Relaxed structures from a DFT study of interstitial B at the 1/2⟨110⟩ edge dislocation in Al (Fm-3m)

They can include metastable forms and reference structures, such as a clean host or a free molecule. Learned potentials proposed many of the starting structures, and made any amorphous part.

The defect in the dipole's cell (Al744B), relaxed in PBEsol with the first 496 atoms held:
745
Lattice="44.2214 0 0 0.0733 27.8419 2.4589 0 0 9.8355" pbc="T T T"
Al 5.705 1.381 0.748
Al 17.616 1.38 0.744
Al 8.663 1.494 0.717
Al 11.652 1.538 0.703
Al 14.649 1.497 0.713
Al 38.201 0.826 0.834
Al 41.128 0.952 0.814
Al 44.054 1.094 0.795
Al 2.763 1.239 0.775
Al 29.549 7.71 0.784
Al 32.38 7.662 0.786
Al 35.214 7.672 0.785
Al 38.047 7.735 0.78
Al 26.724 7.805 0.781
Al 40.875 7.838 0.775
Al 23.913 7.932 0.781
Al 43.688 7.966 0.775
Al 2.254 8.104 0.787
Al 21.132 8.079 0.795
Al 18.395 8.247 0.841
Al 4.997 8.258 0.827
Al 7.69 8.405 0.917
Al 15.707 8.394 0.939
Al 10.361 8.413 1.019
Al 13.035 8.398 1.031
Al 7.086 3.719 1.524
Al 16.238 3.718 1.517
Al 10.112 3.793 1.476
Al 13.195 3.79 1.47
Al 36.697 3.073 1.636
Al 39.597 3.172 1.621
Al 42.499 3.298 1.605
Al 1.188 3.435 1.587
Al 4.118 3.578 1.564
Al 19.221 3.568 1.561
Al 30.992 10.008 1.591
Al 33.796 9.988 1.591
Al 36.602 10.023 1.591
Al 28.193 10.083 1.593
Al 39.405 10.11 1.591
Al 25.406 10.202 1.598
Al 42.198 10.234 1.595
Al 0.751 10.38 1.605
Al 22.637 10.352 1.61
Al 3.505 10.539 1.625
Al 19.889 10.521 1.634
Al 39.257 17.136 1.587
Al 41.995 17.297 1.618
Al 0.529 17.454 1.637
Al 3.306 17.599 1.646
Al 6.101 17.719 1.649
Al 17.312 17.719 1.646
Al 8.904 17.8 1.65
Al 11.71 17.828 1.65
Al 14.514 17.8 1.649
Al 6.241 10.697 1.658
Al 17.155 10.689 1.668
Al 8.977 10.79 1.696
Al 11.7 10.8 1.716
Al 14.421 10.78 1.704
Al 11.655 6.036 2.095
Al 8.524 6.027 2.199
Al 14.783 6.018 2.173
Al 5.454 5.922 2.335
Al 17.883 5.912 2.322
Al 35.23 5.352 2.439
Al 38.097 5.42 2.431
Al 40.967 5.527 2.42
Al 43.842 5.652 2.407
Al 2.512 5.784 2.388
Al 20.845 5.761 2.386
Al 32.405 12.326 2.394
Al 35.186 12.332 2.396
Al 37.968 12.394 2.403
Al 40.745 12.508 2.413
Al 43.51 12.657 2.426
Al 2.047 12.819 2.445
Al 21.346 12.799 2.448
Al 40.5 19.578 2.42
Al 1.468 26.739 2.443
Al 4.394 26.88 2.424
Al 7.321 27.003 2.404
Al 16.133 27.007 2.401
Al 4.802 12.976 2.467
Al 18.598 12.964 2.473
Al 7.563 13.094 2.491
Al 10.326 13.146 2.512
Al 13.083 13.143 2.515
Al 15.841 13.085 2.497
Al 43.249 19.729 2.456
Al 1.818 19.867 2.466
Al 4.633 19.992 2.464
Al 7.463 20.091 2.46
Al 10.297 20.148 2.455
Al 13.13 20.15 2.454
Al 15.961 20.096 2.456
Al 39.82 26.451 2.488
Al 42.76 26.595 2.463
Al 1.297 1.166 3.244
Al 4.233 1.311 3.221
Al 7.181 1.444 3.191
Al 16.135 1.446 3.186
Al 10.153 1.526 3.166
Al 13.155 1.528 3.164
Al 30.964 7.679 3.245
Al 33.797 7.66 3.245
Al 36.631 7.697 3.241
Al 28.135 7.753 3.241
Al 39.463 7.782 3.236
Al 25.316 7.866 3.239
Al 42.284 7.9 3.233
Al 0.865 8.034 3.237
Al 22.517 8.003 3.244
Al 36.557 14.695 3.199
Al 39.321 14.789 3.223
Al 42.077 14.936 3.246
Al 39.665 0.886 3.283
Al 42.591 1.023 3.263
Al 3.632 8.179 3.261
Al 19.757 8.16 3.271
Al 6.349 8.34 3.325
Al 17.047 8.333 3.343
Al 0.611 15.098 3.266
Al 3.373 15.255 3.282
Al 6.145 15.385 3.292
Al 17.263 15.379 3.293
Al 8.927 15.467 3.3
Al 11.709 15.494 3.305
Al 14.488 15.464 3.302
Al 41.551 21.98 3.324
Al 0.233 22.114 3.297
Al 3.112 22.243 3.283
Al 5.983 22.359 3.272
Al 8.851 22.444 3.263
Al 14.583 22.448 3.261
Al 11.717 22.477 3.258
Al 9.027 8.428 3.433
Al 11.697 8.394 3.499
Al 14.37 8.41 3.452
Al 11.652 3.796 3.923
Al 2.65 3.506 4.036
Al 17.735 3.647 4
Al 5.596 3.651 4.005
Al 8.59 3.769 3.958
Al 14.726 3.768 3.95
Al 32.394 9.991 4.05
Al 35.199 9.999 4.049
Al 38.005 10.061 4.05
Al 37.89 17.071 4.027
Al 38.147 3.118 4.088
Al 41.047 3.233 4.072
Al 43.952 3.366 4.055
Al 29.592 10.04 4.051
Al 26.798 10.138 4.054
Al 40.803 10.168 4.051
Al 24.019 10.274 4.062
Al 43.587 10.305 4.057
Al 21.261 10.434 4.079
Al 2.13 10.458 4.072
Al 4.874 10.62 4.099
Al 18.521 10.609 4.109
Al 15.787 10.747 4.146
Al 7.609 10.757 4.136
Al 40.625 17.216 4.063
Al 43.371 17.377 4.088
Al 1.915 17.529 4.102
Al 4.702 17.663 4.107
Al 7.502 17.765 4.108
Al 10.307 17.821 4.109
Al 13.113 17.821 4.108
Al 15.914 17.766 4.107
Al 39.931 24.183 4.148
Al 42.873 24.327 4.119
Al 1.567 24.467 4.101
Al 4.472 24.598 4.084
Al 7.372 24.71 4.068
Al 16.072 24.715 4.065
Al 10.271 24.779 4.057
Al 13.17 24.782 4.056
Al 10.341 10.801 4.169
Al 13.059 10.794 4.173
Al 10.096 6.039 4.586
Al 13.213 6.032 4.57
Al 6.968 5.985 4.738
Al 16.353 5.978 4.715
Al 19.376 5.836 4.822
Al 3.973 5.853 4.828
Al 39.144 19.496 4.844
Al 11.724 27.094 4.846
Al 33.797 5.339 4.899
Al 36.663 5.38 4.894
Al 39.532 5.47 4.885
Al 42.403 5.588 4.873
Al 1.063 5.718 4.858
Al 22.299 5.689 4.859
Al 33.795 12.322 4.853
Al 36.577 12.356 4.858
Al 39.358 12.445 4.867
Al 42.129 12.58 4.878
Al 0.669 12.738 4.894
Al 22.72 12.714 4.894
Al 3.424 12.899 4.914
Al 19.973 12.884 4.919
Al 6.181 13.042 4.938
Al 17.221 13.032 4.944
Al 41.868 19.656 4.902
Al 0.419 19.799 4.922
Al 3.223 19.931 4.925
Al 6.047 20.046 4.921
Al 8.88 20.126 4.916
Al 14.546 20.129 4.914
Al 11.713 20.156 4.913
Al 41.292 26.522 4.933
Al 44.226 26.667 4.911
Al 2.931 26.811 4.892
Al 5.857 26.946 4.872
Al 8.787 27.05 4.854
Al 14.664 27.054 4.852
Al 8.945 13.128 4.961
Al 14.462 13.121 4.967
Al 11.705 13.151 4.976
Al 8.663 1.494 5.635
Al 11.652 1.538 5.621
Al 14.649 1.497 5.631
Al 41.128 0.952 5.732
Al 44.054 1.094 5.713
Al 2.763 1.239 5.692
Al 5.705 1.381 5.666
Al 17.616 1.38 5.662
Al 29.549 7.71 5.702
Al 32.38 7.662 5.704
Al 35.214 7.672 5.702
Al 38.047 7.735 5.698
Al 26.724 7.805 5.698
Al 40.875 7.838 5.693
Al 23.913 7.932 5.698
Al 43.688 7.966 5.693
Al 2.254 8.104 5.704
Al 21.132 8.079 5.712
Al 4.997 8.258 5.745
Al 37.939 14.733 5.67
Al 40.7 14.858 5.694
Al 43.454 15.017 5.716
Al 1.99 15.178 5.734
Al 4.758 15.325 5.746
Al 18.647 15.317 5.747
Al 1.674 22.179 5.749
Al 4.548 22.304 5.736
Al 7.418 22.407 5.726
Al 16.018 22.412 5.723
Al 10.284 22.468 5.719
Al 13.15 22.47 5.718
Al 38.201 0.826 5.752
Al 18.395 8.247 5.759
Al 7.69 8.405 5.835
Al 7.536 15.433 5.756
Al 15.876 15.428 5.757
Al 10.318 15.488 5.762
Al 13.099 15.486 5.763
Al 40.076 21.911 5.812
Al 43.008 22.048 5.767
Al 10.361 8.413 5.937
Al 13.035 8.397 5.948
Al 15.707 8.394 5.856
Al 7.086 3.719 6.442
Al 16.238 3.718 6.435
Al 10.112 3.792 6.393
Al 13.195 3.789 6.388
Al 39.597 3.172 6.539
Al 42.499 3.298 6.522
Al 1.188 3.435 6.505
Al 4.118 3.578 6.481
Al 19.221 3.568 6.479
Al 30.992 10.008 6.509
Al 33.796 9.988 6.508
Al 36.602 10.023 6.508
Al 28.193 10.083 6.511
Al 39.405 10.11 6.509
Al 25.406 10.202 6.516
Al 42.198 10.234 6.512
Al 0.751 10.38 6.522
Al 22.637 10.352 6.528
Al 3.505 10.539 6.543
Al 39.257 17.136 6.504
Al 41.995 17.297 6.536
Al 5.922 24.658 6.534
Al 8.822 24.752 6.52
Al 11.72 24.79 6.514
Al 14.621 24.756 6.518
Al 36.697 3.073 6.554
Al 19.889 10.521 6.552
Al 6.241 10.697 6.576
Al 17.155 10.689 6.586
Al 8.977 10.79 6.614
Al 11.7 10.8 6.634
Al 14.421 10.78 6.622
Al 0.529 17.454 6.555
Al 3.306 17.599 6.564
Al 6.101 17.719 6.567
Al 17.312 17.719 6.564
Al 8.904 17.8 6.567
Al 11.71 17.828 6.567
Al 14.514 17.8 6.566
Al 41.407 24.255 6.591
Al 0.112 24.398 6.568
Al 3.02 24.534 6.551
Al 11.655 6.036 7.013
Al 8.525 6.027 7.116
Al 14.782 6.018 7.09
Al 17.883 5.912 7.24
Al 38.097 5.42 7.349
Al 40.967 5.527 7.338
Al 43.842 5.652 7.325
Al 2.512 5.784 7.306
Al 20.845 5.761 7.304
Al 5.454 5.922 7.253
Al 32.405 12.326 7.312
Al 35.186 12.332 7.314
Al 37.968 12.394 7.321
Al 40.745 12.508 7.331
Al 43.51 12.657 7.344
Al 40.499 19.578 7.338
Al 4.394 26.88 7.342
Al 7.321 27.003 7.321
Al 16.133 27.007 7.319
Al 10.255 27.081 7.307
Al 13.195 27.084 7.307
Al 35.23 5.352 7.356
Al 2.047 12.819 7.362
Al 21.346 12.799 7.365
Al 4.802 12.976 7.385
Al 18.598 12.964 7.391
Al 7.563 13.094 7.408
Al 10.326 13.146 7.43
Al 13.083 13.143 7.433
Al 15.841 13.085 7.415
Al 43.249 19.729 7.374
Al 1.818 19.867 7.383
Al 4.633 19.992 7.382
Al 7.463 20.091 7.377
Al 10.297 20.148 7.373
Al 13.13 20.15 7.372
Al 15.961 20.096 7.374
Al 39.82 26.451 7.406
Al 42.76 26.595 7.38
Al 1.468 26.739 7.361
Al 4.233 1.311 8.139
Al 7.181 1.444 8.108
Al 16.135 1.446 8.104
Al 10.153 1.526 8.083
Al 13.154 1.528 8.081
Al 36.557 14.695 8.117
Al 39.321 14.789 8.141
Al 39.665 0.886 8.2
Al 42.591 1.023 8.18
Al 1.297 1.166 8.161
Al 30.964 7.68 8.162
Al 33.797 7.66 8.162
Al 36.631 7.697 8.159
Al 28.135 7.753 8.158
Al 39.463 7.782 8.153
Al 25.316 7.866 8.156
Al 42.284 7.9 8.15
Al 0.865 8.034 8.155
Al 22.518 8.003 8.161
Al 3.632 8.179 8.178
Al 19.757 8.159 8.188
Al 6.349 8.34 8.242
Al 42.077 14.936 8.164
Al 0.611 15.098 8.184
Al 3.373 15.255 8.199
Al 6.145 15.385 8.21
Al 17.263 15.379 8.211
Al 8.927 15.467 8.218
Al 11.709 15.494 8.223
Al 14.488 15.464 8.22
Al 41.551 21.98 8.242
Al 0.233 22.114 8.215
Al 3.112 22.243 8.201
Al 5.983 22.359 8.19
Al 8.851 22.444 8.18
Al 14.583 22.448 8.178
Al 11.717 22.477 8.176
Al 17.047 8.334 8.26
Al 9.026 8.428 8.35
Al 11.697 8.394 8.416
Al 14.37 8.41 8.369
Al 11.652 3.796 8.841
Al 17.735 3.647 8.917
Al 5.597 3.651 8.922
Al 8.59 3.769 8.875
Al 14.726 3.768 8.867
Al 37.89 17.071 8.944
Al 38.147 3.118 9.005
Al 41.047 3.233 8.989
Al 43.952 3.366 8.972
Al 2.649 3.506 8.953
Al 29.592 10.04 8.968
Al 32.394 9.991 8.967
Al 35.199 9.999 8.967
Al 26.798 10.138 8.971
Al 38.005 10.061 8.967
Al 40.803 10.168 8.969
Al 24.019 10.274 8.979
Al 43.587 10.305 8.975
Al 21.261 10.434 8.996
Al 2.13 10.458 8.99
Al 4.874 10.62 9.017
Al 18.522 10.609 9.026
Al 40.625 17.216 8.98
Al 43.371 17.377 9.005
Al 1.915 17.529 9.019
Al 4.702 17.663 9.024
Al 7.502 17.765 9.025
Al 10.307 17.821 9.026
Al 13.113 17.821 9.025
Al 15.914 17.766 9.024
Al 42.874 24.327 9.037
Al 1.567 24.467 9.018
Al 4.472 24.598 9.001
Al 7.372 24.71 8.985
Al 16.072 24.715 8.983
Al 10.271 24.779 8.975
Al 13.17 24.782 8.974
Al 15.787 10.747 9.063
Al 7.609 10.757 9.053
Al 10.341 10.801 9.086
Al 13.059 10.794 9.09
Al 39.931 24.182 9.066
Al 10.095 6.039 9.503
Al 13.213 6.032 9.488
Al 16.352 5.978 9.631
Al 19.376 5.836 9.739
Al 3.973 5.853 9.745
Al 6.968 5.985 9.654
Al 33.797 5.339 9.816
Al 36.663 5.38 9.811
Al 39.532 5.47 9.802
Al 42.403 5.588 9.79
Al 1.063 5.718 9.775
Al 22.299 5.689 9.777
Al 33.795 12.322 9.77
Al 36.577 12.356 9.776
Al 39.358 12.445 9.784
Al 42.129 12.58 9.795
Al 0.669 12.738 9.811
Al 22.72 12.714 9.812
Al 3.424 12.899 9.832
Al 19.973 12.884 9.837
Al 39.145 19.496 9.761
Al 41.868 19.656 9.819
Al 0.419 19.799 9.839
Al 3.223 19.932 9.842
Al 6.047 20.046 9.838
Al 8.88 20.126 9.833
Al 14.546 20.129 9.831
Al 11.713 20.156 9.83
Al 44.226 26.667 9.828
Al 2.931 26.811 9.81
Al 5.857 26.946 9.79
Al 8.787 27.05 9.771
Al 11.724 27.094 9.764
Al 14.664 27.054 9.77
Al 6.181 13.042 9.855
Al 17.221 13.032 9.861
Al 8.945 13.128 9.878
Al 14.462 13.122 9.884
Al 11.705 13.151 9.893
Al 41.292 26.522 9.85
Al 37.939 14.733 10.587
Al 40.7 14.858 10.611
Al 43.454 15.017 10.633
Al 7.418 22.407 10.643
Al 16.018 22.412 10.64
Al 10.284 22.468 10.636
Al 13.15 22.47 10.635
Al 1.99 15.178 10.651
Al 4.758 15.325 10.664
Al 18.647 15.317 10.664
Al 7.536 15.433 10.673
Al 15.876 15.428 10.674
Al 10.318 15.488 10.68
Al 13.099 15.486 10.681
Al 40.076 21.911 10.729
Al 43.008 22.048 10.684
Al 1.674 22.179 10.666
Al 4.548 22.304 10.654
Al 8.822 24.751 11.437
Al 11.72 24.79 11.431
Al 14.621 24.756 11.435
Al 41.407 24.255 11.508
Al 0.112 24.398 11.485
Al 3.02 24.534 11.468
Al 5.922 24.658 11.452
Al 10.255 27.081 12.225
Al 13.195 27.084 12.224
Al 29.412 0.796 0.845
Al 26.458 0.914 0.82
Al 23.517 1.07 0.796
Al 20.571 1.228 0.773
Al 32.346 0.742 0.854
Al 35.283 0.756 0.853
Al 31.068 17.029 1.526
Al 33.789 17.008 1.522
Al 36.519 17.029 1.549
Al 33.801 3.036 1.645
Al 27.997 3.131 1.629
Al 30.902 3.06 1.643
Al 25.089 3.266 1.611
Al 22.167 3.411 1.588
Al 28.34 17.092 1.558
Al 25.595 17.25 1.594
Al 22.854 17.434 1.625
Al 20.092 17.593 1.639
Al 32.445 19.404 2.204
Al 35.12 19.386 2.24
Al 29.76 19.442 2.255
Al 37.797 19.422 2.34
Al 32.364 5.345 2.441
Al 29.496 5.394 2.436
Al 26.627 5.492 2.426
Al 23.748 5.619 2.41
Al 29.627 12.371 2.399
Al 26.856 12.476 2.409
Al 24.095 12.624 2.424
Al 27.068 19.469 2.368
Al 24.351 19.701 2.435
Al 22.009 26.728 2.444
Al 19.069 26.88 2.422
Al 21.578 19.859 2.454
Al 18.779 19.995 2.459
Al 30.916 26.314 2.541
Al 33.92 26.304 2.548
Al 36.878 26.341 2.52
Al 27.942 26.445 2.508
Al 24.967 26.563 2.472
B 27.798 22.98 2.568
Al 22.043 1.151 3.247
Al 19.093 1.307 3.218
Al 31.035 14.686 3.185
Al 33.794 14.663 3.181
Al 28.279 14.764 3.207
Al 25.525 14.903 3.232
Al 33.818 0.741 3.317
Al 27.934 0.839 3.284
Al 30.879 0.766 3.315
Al 36.747 0.785 3.304
Al 24.989 0.993 3.27
Al 22.776 15.075 3.257
Al 20.026 15.242 3.28
Al 23.191 22.101 3.29
Al 20.318 22.244 3.282
Al 17.448 22.365 3.268
Al 38.586 21.843 3.397
Al 26.084 21.894 3.367
Al 35.5 21.775 3.541
Al 29.385 21.813 3.551
Al 32.457 21.769 3.625
Al 20.697 3.489 4.035
Al 32.428 17.015 3.979
Al 35.152 17.01 3.992
Al 29.7 17.07 3.999
Al 26.969 17.169 4.047
Al 32.352 3.038 4.105
Al 35.252 3.049 4.101
Al 29.447 3.087 4.096
Al 26.547 3.194 4.079
Al 23.63 3.335 4.059
Al 24.231 17.347 4.069
Al 21.477 17.517 4.093
Al 18.703 17.661 4.103
Al 24.776 24.307 4.133
Al 21.885 24.459 4.099
Al 18.972 24.602 4.082
Al 33.952 24.035 4.244
Al 30.956 24.056 4.245
Al 36.965 24.063 4.193
Al 27.855 24.199 4.323
Al 31.105 19.411 4.678
Al 33.786 19.4 4.67
Al 36.457 19.385 4.746
Al 28.419 19.485 4.767
Al 28.062 5.436 4.89
Al 30.929 5.359 4.898
Al 25.189 5.55 4.877
Al 31.016 12.344 4.854
Al 28.241 12.418 4.862
Al 25.473 12.546 4.874
Al 25.727 19.606 4.88
Al 22.975 19.789 4.904
Al 20.184 19.93 4.918
Al 17.371 20.05 4.916
Al 26.427 26.481 4.937
Al 23.482 26.653 4.914
Al 20.539 26.806 4.893
Al 17.6 26.949 4.87
Al 32.421 26.309 5.003
Al 35.402 26.313 4.998
Al 29.453 26.355 4.983
Al 38.352 26.391 4.964
Al 32.415 14.67 5.639
Al 35.174 14.672 5.647
Al 26.464 0.907 5.733
Al 23.523 1.064 5.718
Al 20.572 1.227 5.692
Al 29.658 14.718 5.652
Al 26.901 14.82 5.679
Al 24.15 14.985 5.704
Al 21.401 15.161 5.728
Al 21.763 22.175 5.745
Al 18.885 22.308 5.733
Al 32.343 0.738 5.777
Al 29.399 0.788 5.756
Al 35.28 0.753 5.771
Al 24.673 22.022 5.763
Al 37.056 21.795 5.924
Al 30.892 21.786 6.044
Al 27.761 21.865 5.978
Al 33.968 21.77 6.059
Al 31.067 17.033 6.443
Al 33.788 17.01 6.442
Al 27.997 3.136 6.544
Al 25.091 3.26 6.526
Al 22.167 3.41 6.506
Al 36.519 17.03 6.466
Al 28.336 17.101 6.476
Al 25.598 17.248 6.517
Al 22.856 17.436 6.54
Al 20.432 24.534 6.55
Al 17.524 24.663 6.532
Al 33.801 3.033 6.563
Al 30.897 3.052 6.559
Al 20.093 17.594 6.557
Al 38.454 24.116 6.628
Al 26.282 24.202 6.601
Al 23.353 24.38 6.572
Al 32.427 24.035 6.701
Al 35.467 24.037 6.68
Al 29.413 24.068 6.682
Al 32.44 19.42 7.116
Al 29.756 19.426 7.173
Al 35.119 19.383 7.158
Al 26.627 5.49 7.343
Al 23.748 5.617 7.327
Al 29.627 12.375 7.316
Al 26.855 12.477 7.326
Al 24.094 12.625 7.342
Al 37.795 19.423 7.259
Al 27.072 19.516 7.298
Al 19.068 26.881 7.341
Al 32.363 5.344 7.358
Al 29.496 5.394 7.353
Al 24.349 19.703 7.353
Al 21.583 19.863 7.375
Al 18.778 19.994 7.375
Al 36.881 26.342 7.441
Al 27.931 26.395 7.398
Al 24.961 26.562 7.388
Al 22.012 26.726 7.362
Al 30.922 26.317 7.461
Al 33.91 26.297 7.461
Al 19.096 1.307 8.136
Al 31.038 14.684 8.101
Al 33.795 14.664 8.099
Al 28.279 14.759 8.121
Al 25.523 14.897 8.149
Al 30.863 0.745 8.225
Al 33.812 0.738 8.233
Al 27.933 0.842 8.199
Al 36.745 0.785 8.221
Al 24.999 0.98 8.181
Al 22.049 1.145 8.161
Al 22.775 15.074 8.175
Al 20.025 15.242 8.197
Al 26.096 21.944 8.232
Al 23.203 22.105 8.213
Al 20.319 22.245 8.197
Al 17.45 22.366 8.185
Al 38.584 21.843 8.315
Al 29.349 21.823 8.472
Al 32.429 21.781 8.523
Al 35.505 21.773 8.461
Al 29.707 17.04 8.912
Al 32.43 17.015 8.898
Al 35.152 17.011 8.91
Al 32.348 3.034 9.02
Al 35.251 3.05 9.018
Al 29.447 3.083 9.011
Al 26.546 3.189 8.994
Al 23.633 3.334 8.974
Al 20.698 3.488 8.951
Al 26.965 17.157 8.956
Al 24.229 17.345 8.989
Al 21.475 17.517 9.008
Al 18.702 17.661 9.021
Al 27.812 24.124 9.008
Al 24.821 24.3 9.045
Al 21.885 24.462 9.018
Al 18.975 24.603 8.999
Al 36.966 24.063 9.113
Al 30.91 24.044 9.152
Al 33.953 24.033 9.152
Al 31.105 19.409 9.589
Al 33.785 19.403 9.583
Al 28.437 19.417 9.685
Al 36.458 19.384 9.666
Al 28.062 5.434 9.808
Al 30.93 5.363 9.815
Al 25.189 5.553 9.795
Al 31.016 12.342 9.772
Al 28.24 12.417 9.779
Al 25.474 12.545 9.792
Al 25.726 19.616 9.785
Al 22.975 19.784 9.829
Al 20.184 19.931 9.833
Al 17.372 20.049 9.834
Al 23.491 26.64 9.838
Al 20.539 26.808 9.81
Al 17.602 26.949 9.788
Al 29.397 26.33 9.89
Al 32.414 26.296 9.928
Al 35.402 26.313 9.912
Al 38.352 26.391 9.883
Al 26.465 26.467 9.857
Al 29.659 14.708 10.57
Al 32.416 14.669 10.557
Al 35.175 14.671 10.565
Al 26.9 14.824 10.595
Al 24.148 14.981 10.621
Al 21.401 15.16 10.646
Al 27.569 21.793 10.631
Al 18.883 22.308 10.649
Al 24.619 22.016 10.677
Al 21.755 22.177 10.664
Al 37.055 21.796 10.845
Al 30.977 21.771 10.971
Al 33.962 21.773 10.966
Al 17.522 24.663 11.449
Al 29.456 24.086 11.537
Al 38.456 24.117 11.546
Al 26.263 24.242 11.498
Al 23.341 24.38 11.489
Al 20.43 24.535 11.466
Al 32.455 24.046 11.629
Al 35.46 24.036 11.595
